Relaxed structures from a DFT study of these cases:
- the reaction MoO2Cl2 → MoO2Cl* + Cl* at a full inhibitor layer of 3-hexyne (bound by hexyne + H* → C6H11*; 2.5 per nm²), less one molecule per cell, on amorphous HfO2 with 6.7 OH per nm²
- the reaction O-H* + MoO2Cl2 → O-MoO2Cl* + HCl at a full inhibitor layer of 3-hexyne (bound by hexyne + H* → C6H11*; 2.5 per nm²), less one molecule per cell, on amorphous HfO2 with 6.7 OH per nm²
- the reaction O-[C6H11]* + MoO2Cl2 → O-MoOCl2(O[C6H11])* at a full inhibitor layer of 3-hexyne (bound by hexyne + H* → C6H11*; 2.5 per nm²), less one molecule per cell, on amorphous HfO2 with 6.7 OH per nm²
- MoO2Cl2 adsorbed on a full inhibitor layer of 3-hexyne (bound by hexyne + H* → C6H11*; 2.5 per nm²), less one molecule per cell, on amorphous HfO2 with 6.7 OH per nm²
- the reaction O-[C6H11]* + MoO2Cl2 → O-MoOCl2(O[C6H11])* at a full inhibitor layer of 3-hexyne (bound by hexyne + H* → C6H11*; 2.5 per nm²) on amorphous HfO2 with 6.7 OH per nm²
- the reaction MoO2Cl2 → MoO2Cl* + Cl* at a full inhibitor layer of 3-hexyne (bound by hexyne + H* → C6H11*; 2.5 per nm²) on amorphous HfO2 with 6.7 OH per nm²
- MoO2Cl2 adsorbed on a full inhibitor layer of 3-hexyne (bound by hexyne + H* → C6H11*; 2.5 per nm²) on amorphous HfO2 with 6.7 OH per nm²
- the reaction O-H* + MoO2Cl2 → O-MoO2Cl* + HCl at a full inhibitor layer of 3-hexyne (bound by hexyne + H* → C6H11*; 2.5 per nm²) on amorphous HfO2 with 6.7 OH per nm²

They can include metastable forms and reference structures, such as a clean host or a free molecule. Learned potentials proposed many of the starting structures, and made any amorphous part.

A slab (C12Cl2H34Hf28MoO65), relaxed in r2SCAN+rVV10 with the first 49 atoms held:
142
Lattice="11.0452 0 0 -0.3012 10.8186 0 0 0 30" pbc="T T F"
H 3.936 6.808 6
O 4.147 7.473 6.655
H 0.503 1.544 7.021
H 2.618 3.776 7.005
O 1.034 0.885 7.479
O 1.971 3.436 7.627
H 6.892 8.544 7.691
O 1.544 9.102 7.87
O 9.528 8.735 8.066
Hf 3.057 7.979 8.209
H 4.377 10.627 8.22
O 2.018 6.307 8.3
O 4.565 9.685 8.312
O 6.901 8.257 8.61
Hf -0.088 9.996 8.559
O 10.165 4.413 8.75
Hf 2.333 1.742 8.914
O 4.261 1.958 8.916
Hf 1.026 4.792 8.981
H 6.879 6.044 8.958
O 9.872 0.572 9.287
O 6.962 5.309 9.578
O 7.571 2.533 9.751
Hf 8.725 8.243 9.782
O 1.72 0.124 9.932
Hf 5.617 9.168 10.042
O 1.548 3.061 10.13
Hf 8.717 4.309 10.109
O 3.958 7.954 10.117
Hf 5.618 2.347 10.356
O 9.403 6.454 10.389
O 10.53 9.066 10.431
O 5.564 0.263 10.567
Hf 8.797 1.012 10.78
O 7.66 9.826 10.836
O 0.983 5.385 10.872
O 5.046 4.194 10.951
O 6.887 7.56 10.973
O 9.74 2.813 11.216
Hf 6.206 5.764 11.69
O 1.466 8.172 11.661
Hf 0.733 10.249 11.7
Hf -0.152 6.857 11.828
Hf 0.517 3.438 11.92
O 7.726 4.499 11.956
O 4.279 2.079 12.061
O 6.846 1.814 12.203
Hf 3.387 7.977 12.179
O 5.192 9.052 12.168
O 9.951 0.168 12.267
O 0.977 1.474 12.337
O 4.168 6.111 12.327
O 2.796 10.17 12.549
Hf 5.173 0.305 12.64
O 10.291 5.036 12.588
Hf 4.024 4.008 12.745
O 9.408 8.094 12.806
Hf 7.381 8.683 12.761
O 2.092 3.847 13.16
O 6.75 6.866 13.471
O 6.699 10.451 13.503
Hf 7.464 3.12 13.619
O 5.754 4.247 13.612
O 0.451 9.903 13.729
O 0.418 6.848 13.904
Hf 10.782 1.056 13.992
O -0.074 3.149 14.201
O 3.036 8.103 14.25
O 8.854 1.732 14.282
O 4.432 0.168 14.515
Hf 10.23 5.141 14.573
O 8.278 4.702 14.816
Hf 10.168 8.597 14.759
Hf 2.262 10.089 14.751
H 5.737 4.94 14.89
O 7.91 8.739 14.872
O 6.518 1.87 15.038
O 3.172 5.163 15.022
O 1.578 1.224 15.061
Hf 1.844 3.318 15.133
Hf 7.907 0.142 15.161
O 3.847 2.853 15.383
Hf 7.465 6.663 15.399
Hf 1.938 6.805 15.372
O 9.616 10.508 15.377
O 9.501 6.824 15.59
O 0.743 5.036 15.825
O 5.83 5.375 15.816
O 0.988 8.605 15.853
Hf 4.929 1.309 16.118
O 3.158 10.614 16.668
O 6.597 0.044 16.775
Hf 4.219 4.633 16.793
O 2.981 6.422 17.161
O 7.064 7.355 17.193
H 6.167 10.042 17.321
O 2.214 3.699 17.362
H 1.658 4.502 17.396
H 4.781 8.37 17.408
H 2.607 10.773 17.447
O 5.027 2.802 17.586
O 0.013 2.178 17.732
H 9.371 8.404 17.944
H 3.085 6.84 18.022
H 7.238 4.487 18.118
H 5.641 2.974 18.332
C 6.648 8.048 18.252
C 5.405 8.582 18.275
H 8.681 9.95 18.478
H 8.32 2.055 18.553
O 4.861 5.292 18.594
O 2.513 1.396 18.651
H 2.705 8.804 18.826
C 8.934 8.933 18.793
Mo 1.216 2.468 18.881
H 4.605 10.387 19.132
C 6.938 4.344 19.155
C 7.699 8.19 19.312
C 4.737 9.326 19.392
C 5.71 4.787 19.505
C 7.996 2.129 19.595
H 7.985 7.179 19.624
H 9.698 9.007 19.568
H 7.023 1.634 19.674
C 3.356 8.747 19.705
Cl 1.221 4.583 19.885
C 7.898 3.599 20.028
H 8.895 4.051 19.971
H 3.434 7.699 20.011
H 8.71 1.574 20.205
H 7.293 8.701 20.186
H 3.883 2.987 20.341
H 5.353 9.313 20.294
H 2.863 9.298 20.508
Cl 0.359 1.562 20.793
C 5.128 4.68 20.89
H 4.341 5.432 20.971
H 7.593 3.651 21.076
H 5.332 2.541 21.233
C 4.542 3.291 21.157
H 5.884 4.913 21.643
H 3.964 3.273 22.083

A slab (C12H34Hf28O63), relaxed in r2SCAN+rVV10 with the first 49 atoms held:
137
Lattice="11.0452 0 0 -0.3012 10.8186 0 0 0 30" pbc="T T F"
H 3.936 6.808 6
O 4.147 7.473 6.655
H 0.503 1.544 7.021
H 2.618 3.776 7.005
O 1.034 0.885 7.479
O 1.971 3.436 7.627
H 6.892 8.544 7.691
O 1.544 9.102 7.87
O 9.528 8.735 8.066
Hf 3.057 7.979 8.209
H 4.377 10.627 8.22
O 2.018 6.307 8.3
O 4.565 9.685 8.312
O 6.901 8.257 8.61
Hf -0.088 9.996 8.559
O 10.165 4.413 8.75
Hf 2.333 1.742 8.914
O 4.261 1.958 8.916
Hf 1.026 4.792 8.981
H 6.879 6.044 8.958
O 9.872 0.572 9.287
O 6.962 5.309 9.578
O 7.571 2.533 9.751
Hf 8.725 8.243 9.782
O 1.72 0.124 9.932
Hf 5.617 9.168 10.042
O 1.548 3.061 10.13
Hf 8.717 4.309 10.109
O 3.958 7.954 10.117
Hf 5.618 2.347 10.356
O 9.403 6.454 10.389
O 10.53 9.066 10.431
O 5.564 0.263 10.567
Hf 8.797 1.012 10.78
O 7.66 9.826 10.836
O 0.983 5.385 10.872
O 5.046 4.194 10.951
O 6.887 7.56 10.973
O 9.74 2.813 11.216
Hf 6.206 5.764 11.69
O 1.466 8.172 11.661
Hf 0.733 10.249 11.7
Hf -0.152 6.857 11.828
Hf 0.517 3.438 11.92
O 7.726 4.499 11.956
O 4.279 2.079 12.061
O 6.846 1.814 12.203
Hf 3.387 7.977 12.179
O 5.192 9.052 12.168
O 9.95 0.167 12.268
O 0.979 1.476 12.339
O 4.174 6.117 12.327
Hf 5.164 0.303 12.64
O 10.291 5.038 12.591
O 2.791 10.18 12.554
Hf 4.027 4 12.774
O 9.409 8.095 12.802
Hf 7.384 8.69 12.753
O 2.084 3.88 13.148
O 6.758 6.874 13.469
O 6.698 10.457 13.491
Hf 7.477 3.132 13.598
O 5.783 4.276 13.592
O 0.448 9.904 13.73
O 0.409 6.862 13.912
Hf 10.783 1.06 13.988
O -0.076 3.152 14.213
O 8.858 1.736 14.284
O 3.021 8.109 14.251
O 4.45 0.102 14.538
Hf 10.237 5.149 14.575
O 8.284 4.706 14.823
Hf 10.159 8.601 14.754
Hf 2.251 10.079 14.759
H 5.747 4.948 14.875
O 7.922 8.752 14.859
O 6.523 1.879 15.008
O 3.188 5.209 14.995
Hf 7.906 0.146 15.147
O 1.565 1.225 15.067
Hf 1.85 3.32 15.14
O 3.895 2.876 15.222
Hf 7.459 6.658 15.385
Hf 1.93 6.795 15.381
O 9.618 10.519 15.391
O 9.497 6.832 15.601
O 0.748 5.038 15.819
O 5.832 5.378 15.803
O 0.993 8.621 15.864
Hf 4.92 1.354 16.06
O 3.103 10.721 16.708
O 6.597 0.086 16.77
Hf 4.181 4.645 16.771
O 2.353 3.55 17.218
O 2.965 6.418 17.186
O 7.03 7.417 17.152
H 6.156 10.093 17.319
H 2.78 0.032 17.429
H 4.764 8.45 17.441
O 5.037 2.804 17.558
H 1.677 4.114 17.611
H 9.521 3.661 17.665
H 7.177 4.366 17.674
H 9.382 8.269 17.909
H 3.167 6.89 17.999
H 9.691 5.36 18.105
H 5.703 2.984 18.246
C 6.641 8.071 18.236
C 5.406 8.619 18.306
H 8.773 9.851 18.418
C 9.628 4.347 18.511
O 4.948 5.323 18.524
C 7.149 4.504 18.754
C 8.977 8.83 18.753
H 10.572 4.118 19.011
H 2.729 8.791 18.951
H 4.619 10.391 19.229
C 6.017 5.032 19.274
C 7.71 8.159 19.287
C 8.441 4.206 19.465
H 9.747 8.878 19.524
C 4.769 9.327 19.462
H 7.948 7.135 19.593
C 3.408 8.721 19.807
H 8.444 3.19 19.88
H 3.511 7.666 20.079
H 7.342 8.688 20.167
H 8.584 4.875 20.319
H 5.416 9.3 20.341
H 2.934 9.239 20.643
C 5.812 5.345 20.729
H 3.744 4.7 20.773
H 5.577 6.414 20.804
H 4.89 3.462 21.288
C 4.667 4.53 21.329
H 6.732 5.173 21.29
H 4.496 4.8 22.372

A slab (C12H34Hf28O63), relaxed in r2SCAN+rVV10 with the first 49 atoms held:
137
Lattice="11.0452 0 0 -0.3012 10.8186 0 0 0 30" pbc="T T F"
H 3.936 6.808 6
O 4.147 7.473 6.655
H 0.503 1.544 7.021
H 2.618 3.776 7.005
O 1.034 0.885 7.479
O 1.971 3.436 7.627
H 6.892 8.544 7.691
O 1.544 9.102 7.87
O 9.528 8.735 8.066
Hf 3.057 7.979 8.209
H 4.377 10.627 8.22
O 2.018 6.307 8.3
O 4.565 9.685 8.312
O 6.901 8.257 8.61
Hf -0.088 9.996 8.559
O 10.165 4.413 8.75
Hf 2.333 1.742 8.914
O 4.261 1.958 8.916
Hf 1.026 4.792 8.981
H 6.879 6.044 8.958
O 9.872 0.572 9.287
O 6.962 5.309 9.578
O 7.571 2.533 9.751
Hf 8.725 8.243 9.782
O 1.72 0.124 9.932
Hf 5.617 9.168 10.042
O 1.548 3.061 10.13
Hf 8.717 4.309 10.109
O 3.958 7.954 10.117
Hf 5.618 2.347 10.356
O 9.403 6.454 10.389
O 10.53 9.066 10.431
O 5.564 0.263 10.567
Hf 8.797 1.012 10.78
O 7.66 9.826 10.836
O 0.983 5.385 10.872
O 5.046 4.194 10.951
O 6.887 7.56 10.973
O 9.74 2.813 11.216
Hf 6.206 5.764 11.69
O 1.466 8.172 11.661
Hf 0.733 10.249 11.7
Hf -0.152 6.857 11.828
Hf 0.517 3.438 11.92
O 7.726 4.499 11.956
O 4.279 2.079 12.061
O 6.846 1.814 12.203
Hf 3.387 7.977 12.179
O 5.192 9.052 12.168
O 9.951 0.167 12.266
O 0.978 1.476 12.338
O 4.173 6.115 12.327
Hf 5.163 0.303 12.641
O 10.293 5.039 12.591
O 2.792 10.179 12.551
Hf 4.027 4 12.773
O 9.408 8.094 12.8
Hf 7.382 8.69 12.752
O 2.085 3.879 13.15
O 6.752 6.876 13.47
O 6.697 10.455 13.495
Hf 7.477 3.127 13.601
O 5.781 4.266 13.6
O 0.447 9.904 13.728
O 0.404 6.864 13.914
Hf 10.783 1.061 13.988
O -0.076 3.154 14.216
O 3.017 8.11 14.247
O 8.857 1.733 14.285
O 4.444 0.118 14.534
Hf 10.237 5.152 14.576
O 8.284 4.708 14.819
Hf 10.159 8.598 14.751
Hf 2.251 10.085 14.758
H 5.762 4.92 14.895
O 7.926 8.751 14.858
O 6.527 1.867 15.018
O 3.186 5.206 15.001
O 1.564 1.226 15.065
Hf 1.851 3.323 15.146
Hf 7.905 0.139 15.154
O 3.892 2.874 15.238
Hf 7.453 6.659 15.385
Hf 1.931 6.802 15.381
O 9.619 10.519 15.388
O 9.489 6.832 15.608
O 0.745 5.041 15.826
O 5.848 5.356 15.821
O 0.989 8.623 15.863
Hf 4.921 1.352 16.07
O 3.109 10.71 16.7
O 6.592 0.06 16.777
Hf 4.182 4.65 16.775
O 6.957 7.433 17.131
O 2.355 3.554 17.226
O 2.99 6.453 17.169
H 6.194 10.106 17.382
H 2.512 10.8 17.448
O 5.065 2.821 17.546
H 1.684 4.114 17.634
H 9.314 8.96 17.632
H 7.219 4.62 18.002
H 3.184 6.888 18.002
H 4.83 8.543 17.992
H 8.799 2.585 18.3
H 5.712 3.016 18.253
C 6.826 8.028 18.309
O 4.839 5.323 18.582
C 5.673 8.631 18.676
C 9.071 9.083 18.688
H 8.655 10.085 18.82
H 8.528 7.02 19.029
C 6.983 4.483 19.057
C 8.078 8.01 19.143
H 5 0.389 19.25
H 10.006 9.024 19.248
C 8.493 2.507 19.348
H 7.663 1.796 19.392
C 5.749 4.874 19.453
H 3.43 10.013 19.526
H 9.329 2.09 19.913
C 8.068 3.877 19.89
H 8.948 4.534 19.898
C 4.374 10.403 19.915
C 5.42 9.295 20
H 7.838 8.138 20.199
H 3.509 3.583 20.27
H 6.347 9.71 20.405
H 5.078 8.553 20.736
H 4.478 0.021 20.895
H 4.859 2.643 20.907
H 7.754 3.773 20.93
C 5.222 4.782 20.857
C 4.298 3.573 21.025
H 4.662 5.702 21.051
H 6.037 4.738 21.58
H 3.83 3.564 22.011

A slab (C12Cl2H34Hf28MoO65), relaxed in r2SCAN+rVV10 with the first 49 atoms held:
142
Lattice="11.0452 0 0 -0.3012 10.8186 0 0 0 30" pbc="T T F"
H 3.936 6.808 6
O 4.147 7.473 6.655
H 0.503 1.544 7.021
H 2.618 3.776 7.005
O 1.034 0.885 7.479
O 1.971 3.436 7.627
H 6.892 8.544 7.691
O 1.544 9.102 7.87
O 9.528 8.735 8.066
Hf 3.057 7.979 8.209
H 4.377 10.627 8.22
O 2.018 6.307 8.3
O 4.565 9.685 8.312
O 6.901 8.257 8.61
Hf -0.088 9.996 8.559
O 10.165 4.413 8.75
Hf 2.333 1.742 8.914
O 4.261 1.958 8.916
Hf 1.026 4.792 8.981
H 6.879 6.044 8.958
O 9.872 0.572 9.287
O 6.962 5.309 9.578
O 7.571 2.533 9.751
Hf 8.725 8.243 9.782
O 1.72 0.124 9.932
Hf 5.617 9.168 10.042
O 1.548 3.061 10.13
Hf 8.717 4.309 10.109
O 3.958 7.954 10.117
Hf 5.618 2.347 10.356
O 9.403 6.454 10.389
O 10.53 9.066 10.431
O 5.564 0.263 10.567
Hf 8.797 1.012 10.78
O 7.66 9.826 10.836
O 0.983 5.385 10.872
O 5.046 4.194 10.951
O 6.887 7.56 10.973
O 9.74 2.813 11.216
Hf 6.206 5.764 11.69
O 1.466 8.172 11.661
Hf 0.733 10.249 11.7
Hf -0.152 6.857 11.828
Hf 0.517 3.438 11.92
O 7.726 4.499 11.956
O 4.279 2.079 12.061
O 6.846 1.814 12.203
Hf 3.387 7.977 12.179
O 5.192 9.052 12.168
O 9.952 0.166 12.266
O 0.974 1.476 12.333
O 4.163 6.114 12.321
Hf 5.161 0.3 12.646
O 10.303 5.038 12.619
O 2.798 10.183 12.553
Hf 4.031 4.007 12.745
O 9.423 8.086 12.807
Hf 7.385 8.694 12.756
O 2.099 3.847 13.138
O 6.718 6.896 13.466
O 6.697 10.456 13.504
Hf 7.461 3.119 13.607
O 5.761 4.257 13.604
O 0.454 9.908 13.73
O 0.423 6.82 13.944
Hf 10.785 1.061 13.988
O -0.043 3.161 14.227
O 3.052 8.123 14.247
O 8.866 1.744 14.272
O 4.45 0.147 14.542
Hf 10.205 5.117 14.614
O 8.242 4.763 14.704
Hf 10.169 8.593 14.762
O 7.942 8.754 14.849
Hf 2.259 10.117 14.77
H 5.761 4.894 14.914
O 1.594 1.237 15.04
O 6.541 1.867 15.05
O 3.149 5.17 14.999
Hf 1.903 3.312 15.111
Hf 7.917 0.146 15.161
O 3.902 2.858 15.313
Hf 7.444 6.672 15.381
Hf 1.975 6.852 15.367
O 9.629 10.521 15.377
O 9.484 6.822 15.61
O 5.851 5.333 15.837
O 0.741 5.035 15.935
O 1.006 8.632 15.851
Hf 4.944 1.322 16.129
O 3.097 10.73 16.703
O 6.604 0.023 16.778
Hf 4.198 4.648 16.797
O 3.105 6.529 17.086
O 6.918 7.452 17.099
Cl 9.587 3.726 17.23
O 2.274 3.643 17.271
H 2.768 0.033 17.431
H 6.224 10.079 17.398
O 5.048 2.817 17.589
H 9.328 8.713 17.661
Mo 0.684 4.313 18.008
H 3.137 6.881 17.98
H 4.823 8.566 17.952
C 6.782 7.974 18.32
H 5.592 2.978 18.384
H 7.127 4.61 18.365
O 4.701 5.27 18.639
O 0.777 5.849 18.69
C 5.635 8.59 18.68
C 9.105 8.826 18.726
Cl 1.024 0.361 18.902
H 8.796 9.86 18.898
H 8.386 6.816 19.031
H 0.832 1.659 19.164
C 8.02 7.84 19.157
O 0.552 3.232 19.341
H 10.034 8.656 19.27
H 3.846 10.631 19.324
H 5.787 0.468 19.447
H 8.246 2.165 19.369
C 6.784 4.5 19.393
C 5.501 4.848 19.632
C 4.764 10.613 19.915
C 5.327 9.195 20.015
H 3.047 3.757 20.179
H 8.761 4.524 20.16
H 7.791 7.968 20.215
C 8.017 2.521 20.378
C 7.805 4.038 20.387
H 4.592 8.568 20.537
H 6.219 9.206 20.645
H 7.115 2.007 20.718
H 4.261 2.668 20.849
H 4.824 0.193 20.903
H 8.844 2.23 21.028
C 3.776 3.638 20.982
C 4.806 4.769 20.958
H 4.301 5.725 21.13
H 7.538 4.357 21.397
H 5.531 4.63 21.761
H 3.23 3.619 21.926

A slab (C12ClH33Hf28MoO65), relaxed in r2SCAN+rVV10 with the first 49 atoms held:
140
Lattice="11.0452 0 0 -0.3012 10.8186 0 0 0 30" pbc="T T F"
H 3.936 6.808 6
O 4.147 7.473 6.655
H 0.503 1.544 7.021
H 2.618 3.776 7.005
O 1.034 0.885 7.479
O 1.971 3.436 7.627
H 6.892 8.544 7.691
O 1.544 9.102 7.87
O 9.528 8.735 8.066
Hf 3.057 7.979 8.209
H 4.377 10.627 8.22
O 2.018 6.307 8.3
O 4.565 9.685 8.312
O 6.901 8.257 8.61
Hf -0.088 9.996 8.559
O 10.165 4.413 8.75
Hf 2.333 1.742 8.914
O 4.261 1.958 8.916
Hf 1.026 4.792 8.981
H 6.879 6.044 8.958
O 9.872 0.572 9.287
O 6.962 5.309 9.578
O 7.571 2.533 9.751
Hf 8.725 8.243 9.782
O 1.72 0.124 9.932
Hf 5.617 9.168 10.042
O 1.548 3.061 10.13
Hf 8.717 4.309 10.109
O 3.958 7.954 10.117
Hf 5.618 2.347 10.356
O 9.403 6.454 10.389
O 10.53 9.066 10.431
O 5.564 0.263 10.567
Hf 8.797 1.012 10.78
O 7.66 9.826 10.836
O 0.983 5.385 10.872
O 5.046 4.194 10.951
O 6.887 7.56 10.973
O 9.74 2.813 11.216
Hf 6.206 5.764 11.69
O 1.466 8.172 11.661
Hf 0.733 10.249 11.7
Hf -0.152 6.857 11.828
Hf 0.517 3.438 11.92
O 7.726 4.499 11.956
O 4.279 2.079 12.061
O 6.846 1.814 12.203
Hf 3.387 7.977 12.179
O 5.192 9.052 12.168
O 9.952 0.167 12.267
O 0.977 1.474 12.335
O 4.166 6.114 12.322
Hf 5.162 0.302 12.644
O 10.303 5.038 12.615
O 2.797 10.181 12.554
Hf 4.032 4.009 12.75
O 9.417 8.09 12.805
Hf 7.382 8.692 12.758
O 2.099 3.85 13.139
O 6.723 6.892 13.468
O 6.694 10.455 13.509
Hf 7.467 3.122 13.604
O 5.764 4.254 13.606
O 0.453 9.907 13.729
O 0.418 6.833 13.934
Hf 10.787 1.062 13.989
O -0.045 3.157 14.218
O 3.046 8.12 14.243
O 8.865 1.741 14.273
O 4.438 0.161 14.537
Hf 10.214 5.119 14.609
O 8.246 4.756 14.716
Hf 10.167 8.59 14.757
Hf 2.258 10.105 14.76
H 5.76 4.895 14.917
O 7.937 8.751 14.857
O 6.544 1.872 15.05
O 3.167 5.173 14.992
O 1.589 1.232 15.057
Hf 1.899 3.318 15.117
Hf 7.92 0.143 15.161
O 3.901 2.862 15.313
Hf 7.449 6.66 15.384
Hf 1.969 6.837 15.37
O 9.631 10.519 15.381
O 9.489 6.82 15.604
O 5.852 5.331 15.841
O 0.759 5.043 15.895
O 1.007 8.63 15.852
Hf 4.952 1.329 16.117
O 3.132 10.684 16.702
O 6.611 0.034 16.783
Hf 4.193 4.643 16.796
O 3.118 6.533 17.081
O 6.98 7.404 17.139
Cl 9.621 3.684 17.235
O 2.274 3.641 17.273
H 6.23 10.082 17.397
H 2.59 10.677 17.496
O 5.034 2.805 17.593
H 9.446 8.611 17.607
H 3.115 6.859 17.985
H 4.873 8.531 17.996
Mo 0.69 4.304 18.056
C 6.859 7.997 18.324
H 5.59 2.975 18.381
H 7.127 4.553 18.373
O 4.711 5.275 18.639
O 0.775 5.889 18.637
C 9.198 8.862 18.64
C 5.716 8.621 18.681
H 8.879 9.907 18.673
H 8.459 6.896 19.135
H 4.931 0.328 19.242
H 8.152 2.061 19.198
C 8.103 7.931 19.163
H 10.114 8.761 19.223
O 0.577 3.334 19.437
C 6.765 4.426 19.393
C 5.493 4.817 19.63
H 3.425 9.898 19.583
C 4.362 10.34 19.931
C 5.463 9.286 20.006
C 7.88 2.325 20.223
H 3.119 3.573 20.178
H 8.72 4.302 20.222
H 7.872 8.163 20.204
C 7.735 3.844 20.373
H 6.376 9.752 20.385
H 6.936 1.824 20.459
H 5.173 8.536 20.755
H 8.654 1.93 20.885
H 4.381 2.605 20.94
H 4.174 10.789 20.908
C 3.829 3.545 21.005
C 4.788 4.737 20.951
H 4.224 5.666 21.08
H 7.443 4.078 21.399
H 5.508 4.674 21.768
H 3.256 3.54 21.934

A slab (C12H34Hf28O63), relaxed in r2SCAN+rVV10 with the first 49 atoms held:
137
Lattice="11.0452 0 0 -0.3012 10.8186 0 0 0 30" pbc="T T F"
H 3.936 6.808 6
O 4.147 7.473 6.655
H 0.503 1.544 7.021
H 2.618 3.776 7.005
O 1.034 0.885 7.479
O 1.971 3.436 7.627
H 6.892 8.544 7.691
O 1.544 9.102 7.87
O 9.528 8.735 8.066
Hf 3.057 7.979 8.209
H 4.377 10.627 8.22
O 2.018 6.307 8.3
O 4.565 9.685 8.312
O 6.901 8.257 8.61
Hf -0.088 9.996 8.559
O 10.165 4.413 8.75
Hf 2.333 1.742 8.914
O 4.261 1.958 8.916
Hf 1.026 4.792 8.981
H 6.879 6.044 8.958
O 9.872 0.572 9.287
O 6.962 5.309 9.578
O 7.571 2.533 9.751
Hf 8.725 8.243 9.782
O 1.72 0.124 9.932
Hf 5.617 9.168 10.042
O 1.548 3.061 10.13
Hf 8.717 4.309 10.109
O 3.958 7.954 10.117
Hf 5.618 2.347 10.356
O 9.403 6.454 10.389
O 10.53 9.066 10.431
O 5.564 0.263 10.567
Hf 8.797 1.012 10.78
O 7.66 9.826 10.836
O 0.983 5.385 10.872
O 5.046 4.194 10.951
O 6.887 7.56 10.973
O 9.74 2.813 11.216
Hf 6.206 5.764 11.69
O 1.466 8.172 11.661
Hf 0.733 10.249 11.7
Hf -0.152 6.857 11.828
Hf 0.517 3.438 11.92
O 7.726 4.499 11.956
O 4.279 2.079 12.061
O 6.846 1.814 12.203
Hf 3.387 7.977 12.179
O 5.192 9.052 12.168
O 9.965 0.176 12.261
O 0.995 1.489 12.351
O 4.18 6.123 12.351
Hf 5.166 0.3 12.632
O 10.289 5.046 12.594
O 2.787 10.184 12.552
Hf 4.039 3.96 12.814
O 9.407 8.108 12.796
Hf 7.381 8.695 12.752
O 2.075 3.971 13.147
O 6.76 6.885 13.475
O 6.702 10.464 13.492
Hf 7.495 3.149 13.582
O 5.811 4.311 13.593
O 0.446 9.914 13.734
O 0.392 6.888 13.921
Hf 10.786 1.071 13.993
O -0.069 3.164 14.206
O 8.862 1.746 14.283
O 2.996 8.112 14.251
O 4.464 0.063 14.528
Hf 10.241 5.166 14.58
Hf 10.143 8.613 14.746
O 8.289 4.716 14.829
Hf 2.249 10.079 14.756
O 3.887 2.835 14.937
H 5.764 4.905 14.905
O 7.927 8.764 14.858
O 6.532 1.906 14.994
O 1.552 1.245 15.089
Hf 1.854 3.339 15.119
O 3.188 5.234 15.096
Hf 7.902 0.158 15.152
Hf 7.45 6.665 15.386
Hf 1.901 6.825 15.402
O 9.612 10.533 15.389
O 9.483 6.844 15.611
O 0.758 5.055 15.807
O 5.848 5.344 15.837
O 0.984 8.643 15.878
Hf 4.89 1.417 15.958
O 6.56 0.124 16.747
O 3.105 10.763 16.684
Hf 4.169 4.787 16.841
O 6.924 7.467 17.116
O 2.427 3.533 17.184
O 3.009 6.566 17.204
H 6.14 10.172 17.348
O 4.964 2.859 17.494
H 2.538 10.761 17.459
H 9.41 8.601 17.588
H 2.641 2.771 17.729
H 8.932 2.872 17.661
H 7.186 4.614 17.758
H 4.799 8.613 17.936
H 3.123 7.026 18.039
H 5.704 3.016 18.118
C 6.784 8.076 18.285
H 8.81 9.972 18.532
O 4.922 5.378 18.634
C 5.634 8.697 18.632
C 9.128 8.927 18.59
H 8.015 1.815 18.735
C 8.761 2.614 18.712
C 7.079 4.454 18.83
H 9.697 2.224 19.116
C 8.016 8.036 19.145
H 4.816 0.394 19.177
H 8.357 6.997 19.17
H 10.024 8.878 19.212
C 5.915 4.872 19.382
C 8.277 3.844 19.487
H 9.099 4.572 19.519
H 3.325 9.953 19.526
C 4.256 10.41 19.873
C 5.369 9.368 19.951
H 7.776 8.322 20.17
H 6.276 9.85 20.327
H 8.07 3.57 20.524
H 3.535 4.091 20.489
H 5.09 8.622 20.709
H 4.365 0.04 20.849
H 4.694 2.791 20.79
C 5.561 4.781 20.837
C 4.408 3.806 21.079
H 5.262 5.783 21.161
H 6.431 4.496 21.428
H 4.117 3.79 22.131
